Relaxed structures from a DFT study of H2O adsorbed on Ru(10-15) precovered with 8.9 O per nm²

They can include metastable forms and reference structures, such as a clean host or a free molecule. Learned potentials proposed many of the starting structures, and made any amorphous part.

A slab (H2O13Ru80), relaxed in rev-vdW-DF2 with the first 40 atoms held:
95
Lattice="12.5651 0 0 -1.1695 10.7792 0 0 0 22.5" pbc="T T F"
Ru 6.883 0.747 6
Ru 6.591 3.442 6
Ru 6.299 6.136 6
Ru 6.006 8.831 6
Ru 0.308 0.034 6.134
Ru 0.016 2.728 6.134
Ru -0.276 5.423 6.134
Ru -0.569 8.118 6.134
Ru 4.544 1.856 6.804
Ru 4.252 4.551 6.804
Ru 3.96 7.246 6.804
Ru 3.667 9.941 6.804
Ru 10.535 1.143 6.937
Ru 10.242 3.838 6.937
Ru 9.95 6.533 6.937
Ru 9.657 9.227 6.937
Ru 2.498 0.271 7.607
Ru 2.205 2.966 7.607
Ru 1.913 5.661 7.607
Ru 1.621 8.355 7.607
Ru 8.196 2.252 7.741
Ru 7.903 4.947 7.741
Ru 7.611 7.642 7.741
Ru 7.318 10.337 7.741
Ru 0.159 1.381 8.411
Ru -0.134 4.075 8.411
Ru -0.426 6.77 8.411
Ru -0.718 9.465 8.411
Ru 6.149 0.667 8.544
Ru 5.857 3.362 8.544
Ru 5.564 6.057 8.544
Ru 5.272 8.752 8.544
Ru 10.385 2.49 9.214
Ru 10.092 5.185 9.214
Ru 9.8 7.88 9.214
Ru 9.508 10.574 9.214
Ru 3.81 1.777 9.348
Ru 3.518 4.471 9.348
Ru 3.225 7.166 9.348
Ru 2.933 9.861 9.348
Ru 8.343 0.904 10.012
Ru 8.042 3.595 10.002
Ru 7.762 6.293 10.018
Ru 7.457 8.995 10
Ru 1.782 0.186 10.126
Ru 1.487 2.895 10.126
Ru 1.182 5.575 10.118
Ru 0.891 8.282 10.121
Ru 5.98 2.011 10.81
Ru 5.688 4.702 10.8
Ru 5.4 7.408 10.797
Ru 5.11 10.101 10.804
Ru 11.976 1.297 10.945
Ru 11.679 4.006 10.947
Ru 11.097 9.372 10.945
Ru 11.381 6.686 10.98
Ru 3.93 0.431 11.593
Ru 3.635 3.12 11.59
Ru 3.342 5.824 11.569
Ru 3.053 8.504 11.579
Ru 9.696 2.411 11.843
Ru 9.382 5.106 11.831
Ru 9.083 7.803 11.829
Ru 8.818 10.502 11.846
Ru 1.707 1.547 12.34
Ru 1.428 4.262 12.321
Ru 1.081 6.932 12.329
Ru 0.846 9.615 12.324
Ru 7.479 0.812 12.522
Ru 7.185 3.505 12.519
Ru 6.84 6.194 12.526
Ru 6.603 8.9 12.518
O 9.299 1.009 13.244
Ru 11.988 2.639 13.167
O 9.008 3.707 13.234
O 8.626 6.388 13.202
O 8.427 9.09 13.238
Ru 11.112 10.767 13.17
Ru 4.936 4.63 13.345
Ru 11.627 5.382 13.28
Ru 4.666 7.331 13.336
Ru 11.343 8.025 13.266
Ru 4.375 10.023 13.344
Ru 5.272 1.937 13.356
O 0.389 4.191 14.017
O -0.169 9.46 14.031
O 0.728 1.443 14.083
O 10.746 6.625 14.361
O 1.695 6.954 14.476
O 4.308 5.939 14.638
O 5.248 0.565 14.691
O 4.908 3.272 14.685
H 2.473 6.355 14.652
H 2.046 7.836 14.736
O 4.13 8.626 14.656

A slab (H2O13Ru80), relaxed in rev-vdW-DF2 with the first 40 atoms held:
95
Lattice="12.5651 0 0 -1.1695 10.7792 0 0 0 22.5" pbc="T T F"
Ru 6.883 0.747 6
Ru 6.591 3.442 6
Ru 6.299 6.136 6
Ru 6.006 8.831 6
Ru 0.308 0.034 6.134
Ru 0.016 2.728 6.134
Ru -0.276 5.423 6.134
Ru -0.569 8.118 6.134
Ru 4.544 1.856 6.804
Ru 4.252 4.551 6.804
Ru 3.96 7.246 6.804
Ru 3.667 9.941 6.804
Ru 10.535 1.143 6.937
Ru 10.242 3.838 6.937
Ru 9.95 6.533 6.937
Ru 9.657 9.227 6.937
Ru 2.498 0.271 7.607
Ru 2.205 2.966 7.607
Ru 1.913 5.661 7.607
Ru 1.621 8.355 7.607
Ru 8.196 2.252 7.741
Ru 7.903 4.947 7.741
Ru 7.611 7.642 7.741
Ru 7.318 10.337 7.741
Ru 0.159 1.381 8.411
Ru -0.134 4.075 8.411
Ru -0.426 6.77 8.411
Ru -0.718 9.465 8.411
Ru 6.149 0.667 8.544
Ru 5.857 3.362 8.544
Ru 5.564 6.057 8.544
Ru 5.272 8.752 8.544
Ru 10.385 2.49 9.214
Ru 10.092 5.185 9.214
Ru 9.8 7.88 9.214
Ru 9.508 10.574 9.214
Ru 3.81 1.777 9.348
Ru 3.518 4.471 9.348
Ru 3.225 7.166 9.348
Ru 2.933 9.861 9.348
Ru 8.337 0.904 10.008
Ru 8.043 3.592 10.001
Ru 7.766 6.295 10.017
Ru 7.455 8.993 9.998
Ru 1.781 0.189 10.126
Ru 1.488 2.897 10.129
Ru 1.193 5.58 10.122
Ru 0.896 8.281 10.113
Ru 5.974 2.012 10.813
Ru 5.688 4.705 10.808
Ru 5.397 7.403 10.807
Ru 5.105 10.095 10.81
Ru 11.966 1.299 10.943
Ru 11.678 3.986 10.917
Ru 11.084 9.395 10.914
Ru 11.399 6.689 10.953
Ru 3.922 0.415 11.597
Ru 3.629 3.126 11.604
Ru 3.353 5.808 11.588
Ru 3.055 8.525 11.579
Ru 9.7 2.415 11.842
Ru 9.401 5.105 11.825
Ru 9.098 7.807 11.825
Ru 8.819 10.498 11.843
Ru 1.695 1.548 12.345
Ru 1.34 4.277 12.345
Ru 1.093 6.945 12.323
Ru 0.744 9.588 12.332
Ru 7.485 0.81 12.518
Ru 7.203 3.506 12.512
Ru 6.901 6.2 12.516
Ru 6.61 8.896 12.523
O 9.304 1.009 13.243
Ru 11.973 2.676 13.179
O 9.029 3.706 13.239
Ru 11.655 5.433 13.211
O 8.713 6.396 13.227
Ru 11.372 7.988 13.201
O 8.44 9.093 13.241
Ru 11.098 10.737 13.181
Ru 4.698 7.328 13.338
Ru 4.369 10.005 13.349
Ru 5.279 1.932 13.354
Ru 4.998 4.62 13.354
O 0.696 1.442 14.064
O 0.378 4.163 14.094
O -0.2 9.493 14.103
O 1.686 7.004 14.408
O 11.645 6.73 14.643
O 4.027 8.593 14.641
O 5.185 0.545 14.679
O 5.011 3.265 14.7
O 4.638 5.961 14.672
H 2.327 7.703 14.702
H 0.85 7.031 14.948

A slab (H2O13Ru80), relaxed in rev-vdW-DF2 with the first 40 atoms held:
95
Lattice="12.5651 0 0 -1.1695 10.7792 0 0 0 22.5" pbc="T T F"
Ru 6.883 0.747 6
Ru 6.591 3.442 6
Ru 6.299 6.136 6
Ru 6.006 8.831 6
Ru 0.308 0.034 6.134
Ru 0.016 2.728 6.134
Ru -0.276 5.423 6.134
Ru -0.569 8.118 6.134
Ru 4.544 1.856 6.804
Ru 4.252 4.551 6.804
Ru 3.96 7.246 6.804
Ru 3.667 9.941 6.804
Ru 10.535 1.143 6.937
Ru 10.242 3.838 6.937
Ru 9.95 6.533 6.937
Ru 9.657 9.227 6.937
Ru 2.498 0.271 7.607
Ru 2.205 2.966 7.607
Ru 1.913 5.661 7.607
Ru 1.621 8.355 7.607
Ru 8.196 2.252 7.741
Ru 7.903 4.947 7.741
Ru 7.611 7.642 7.741
Ru 7.318 10.337 7.741
Ru 0.159 1.381 8.411
Ru -0.134 4.075 8.411
Ru -0.426 6.77 8.411
Ru -0.718 9.465 8.411
Ru 6.149 0.667 8.544
Ru 5.857 3.362 8.544
Ru 5.564 6.057 8.544
Ru 5.272 8.752 8.544
Ru 10.385 2.49 9.214
Ru 10.092 5.185 9.214
Ru 9.8 7.88 9.214
Ru 9.508 10.574 9.214
Ru 3.81 1.777 9.348
Ru 3.518 4.471 9.348
Ru 3.225 7.166 9.348
Ru 2.933 9.861 9.348
Ru 8.339 0.903 10.006
Ru 8.048 3.599 10.005
Ru 7.755 6.292 10.007
Ru 7.464 8.989 10.008
Ru 1.781 0.193 10.118
Ru 1.487 2.889 10.122
Ru 1.195 5.586 10.12
Ru 0.902 8.277 10.118
Ru 5.983 2.011 10.805
Ru 5.688 4.709 10.804
Ru 5.393 7.403 10.802
Ru 5.102 10.097 10.803
Ru 11.971 1.302 10.938
Ru 11.679 3.99 10.937
Ru 11.098 9.374 10.947
Ru 11.392 6.704 10.951
Ru 3.931 0.428 11.594
Ru 3.636 3.122 11.598
Ru 3.346 5.816 11.594
Ru 3.048 8.511 11.603
Ru 9.689 2.413 11.844
Ru 9.399 5.104 11.843
Ru 9.106 7.803 11.841
Ru 8.817 10.498 11.852
Ru 1.703 1.545 12.333
Ru 1.41 4.249 12.335
Ru 1.109 6.938 12.338
Ru 0.827 9.633 12.331
Ru 7.485 0.809 12.516
Ru 7.194 3.508 12.513
Ru 6.894 6.202 12.51
Ru 6.602 8.896 12.505
O 9.303 1.008 13.247
Ru 11.972 2.663 13.164
O 9.012 3.703 13.247
Ru 11.684 5.353 13.159
O 8.71 6.392 13.248
Ru 11.382 8.053 13.214
Ru 11.105 10.76 13.16
O 8.415 9.088 13.276
Ru 5.285 1.938 13.353
Ru 4.993 4.629 13.353
Ru 4.702 7.326 13.355
Ru 4.409 10.021 13.354
O -0.149 9.549 14.049
O 0.697 1.447 14.059
O 0.399 4.132 14.058
O 0.13 6.81 14.068
O 5.255 0.569 14.692
O 4.962 3.266 14.696
O 4.669 5.96 14.694
H 9.308 8.495 14.702
O 4.385 8.655 14.697
O 10.145 8.1 15.064
H 9.904 7.191 15.332

A slab (H2O13Ru80), relaxed in rev-vdW-DF2 with the first 40 atoms held:
95
Lattice="12.5651 0 0 -1.1695 10.7792 0 0 0 22.5" pbc="T T F"
Ru 6.883 0.747 6
Ru 6.591 3.442 6
Ru 6.299 6.136 6
Ru 6.006 8.831 6
Ru 0.308 0.034 6.134
Ru 0.016 2.728 6.134
Ru -0.276 5.423 6.134
Ru -0.569 8.118 6.134
Ru 4.544 1.856 6.804
Ru 4.252 4.551 6.804
Ru 3.96 7.246 6.804
Ru 3.667 9.941 6.804
Ru 10.535 1.143 6.937
Ru 10.242 3.838 6.937
Ru 9.95 6.533 6.937
Ru 9.657 9.227 6.937
Ru 2.498 0.271 7.607
Ru 2.205 2.966 7.607
Ru 1.913 5.661 7.607
Ru 1.621 8.355 7.607
Ru 8.196 2.252 7.741
Ru 7.903 4.947 7.741
Ru 7.611 7.642 7.741
Ru 7.318 10.337 7.741
Ru 0.159 1.381 8.411
Ru -0.134 4.075 8.411
Ru -0.426 6.77 8.411
Ru -0.718 9.465 8.411
Ru 6.149 0.667 8.544
Ru 5.857 3.362 8.544
Ru 5.564 6.057 8.544
Ru 5.272 8.752 8.544
Ru 10.385 2.49 9.214
Ru 10.092 5.185 9.214
Ru 9.8 7.88 9.214
Ru 9.508 10.574 9.214
Ru 3.81 1.777 9.348
Ru 3.518 4.471 9.348
Ru 3.225 7.166 9.348
Ru 2.933 9.861 9.348
Ru 8.34 0.904 10.009
Ru 8.049 3.6 10.007
Ru 7.754 6.295 10.006
Ru 7.463 8.991 10.005
Ru 1.781 0.195 10.118
Ru 1.488 2.889 10.117
Ru 1.196 5.581 10.119
Ru 0.903 8.277 10.122
Ru 5.978 2.015 10.804
Ru 5.69 4.707 10.805
Ru 5.397 7.401 10.805
Ru 5.101 10.097 10.803
Ru 11.975 1.309 10.944
Ru 11.686 3.983 10.948
Ru 11.385 6.69 10.938
Ru 11.093 9.378 10.935
Ru 3.93 0.426 11.596
Ru 3.632 3.121 11.601
Ru 3.345 5.818 11.594
Ru 3.051 8.511 11.599
Ru 9.693 2.41 11.841
Ru 9.398 5.115 11.839
Ru 9.104 7.806 11.844
Ru 8.816 10.502 11.856
Ru 1.696 1.547 12.331
Ru 1.403 4.24 12.336
Ru 1.114 6.93 12.335
Ru 0.823 9.636 12.333
Ru 7.484 0.814 12.504
Ru 7.185 3.506 12.516
Ru 6.901 6.202 12.517
Ru 6.609 8.9 12.513
Ru 11.97 2.659 13.205
O 9.003 3.706 13.232
Ru 11.681 5.361 13.163
O 8.72 6.4 13.245
Ru 11.385 8.052 13.164
O 8.426 9.095 13.25
Ru 11.107 10.738 13.155
O 9.292 1.016 13.284
Ru 5.286 1.935 13.355
Ru 4.991 4.634 13.353
Ru 4.7 7.329 13.353
Ru 4.409 10.023 13.354
O 0.723 1.42 14.069
O 0.421 4.154 14.063
O 0.104 6.83 14.059
O -0.184 9.518 14.061
O 5.255 0.571 14.698
O 4.966 3.265 14.694
O 4.671 5.962 14.694
O 4.376 8.658 14.695
H 10.05 1.847 14.798
O 10.792 2.439 15.081
H 11.323 1.945 15.735

A slab (O12Ru80), relaxed in rev-vdW-DF2 with the first 40 atoms held:
92
Lattice="12.5651 0 0 -1.1695 10.7792 0 0 0 22.5" pbc="T T F"
Ru 6.883 0.747 6
Ru 6.591 3.442 6
Ru 6.299 6.136 6
Ru 6.006 8.831 6
Ru 0.308 0.034 6.134
Ru 0.016 2.728 6.134
Ru -0.276 5.423 6.134
Ru -0.569 8.118 6.134
Ru 4.544 1.856 6.804
Ru 4.252 4.551 6.804
Ru 3.96 7.246 6.804
Ru 3.667 9.941 6.804
Ru 10.535 1.143 6.937
Ru 10.242 3.838 6.937
Ru 9.95 6.533 6.937
Ru 9.657 9.227 6.937
Ru 2.498 0.271 7.607
Ru 2.205 2.966 7.607
Ru 1.913 5.661 7.607
Ru 1.621 8.355 7.607
Ru 8.196 2.252 7.741
Ru 7.903 4.947 7.741
Ru 7.611 7.642 7.741
Ru 7.318 10.337 7.741
Ru 0.159 1.381 8.411
Ru -0.134 4.075 8.411
Ru -0.426 6.77 8.411
Ru -0.718 9.465 8.411
Ru 6.149 0.667 8.544
Ru 5.857 3.362 8.544
Ru 5.564 6.057 8.544
Ru 5.272 8.752 8.544
Ru 10.385 2.49 9.214
Ru 10.092 5.185 9.214
Ru 9.8 7.88 9.214
Ru 9.508 10.574 9.214
Ru 3.81 1.777 9.348
Ru 3.518 4.471 9.348
Ru 3.225 7.166 9.348
Ru 2.933 9.861 9.348
Ru 8.337 0.906 10.007
Ru 8.043 3.594 10.002
Ru 7.766 6.295 10.021
Ru 7.459 8.991 10.002
Ru 1.781 0.186 10.129
Ru 1.486 2.897 10.128
Ru 1.186 5.577 10.108
Ru 0.892 8.283 10.107
Ru 5.972 2.012 10.813
Ru 5.688 4.71 10.809
Ru 5.393 7.402 10.812
Ru 5.106 10.095 10.807
Ru 11.97 1.299 10.944
Ru 11.678 3.984 10.915
Ru 11.4 6.69 10.95
Ru 11.09 9.393 10.916
Ru 3.926 0.421 11.597
Ru 3.631 3.128 11.597
Ru 3.343 5.801 11.595
Ru 3.047 8.526 11.597
Ru 9.702 2.415 11.841
Ru 9.403 5.106 11.826
Ru 9.109 7.805 11.825
Ru 8.824 10.501 11.841
Ru 1.698 1.548 12.345
Ru 1.096 6.936 12.269
Ru 1.338 4.282 12.354
Ru 0.762 9.578 12.353
Ru 7.488 0.814 12.518
Ru 7.201 3.508 12.514
Ru 6.888 6.202 12.53
Ru 6.616 8.896 12.518
O 9.309 1.01 13.241
Ru 11.977 2.675 13.183
O 9.028 3.708 13.236
Ru 11.682 5.438 13.217
O 8.705 6.396 13.222
Ru 11.408 7.976 13.217
O 8.445 9.093 13.234
Ru 11.103 10.736 13.184
Ru 5.285 1.937 13.355
Ru 4.992 4.624 13.357
Ru 4.693 7.329 13.353
Ru 4.408 10.027 13.355
O 0.702 1.44 14.061
O 0.387 4.15 14.106
O -0.193 9.505 14.108
O 11.559 6.708 14.633
O 5.272 0.571 14.698
O 4.968 3.265 14.699
O 4.651 5.96 14.687
O 4.364 8.654 14.691
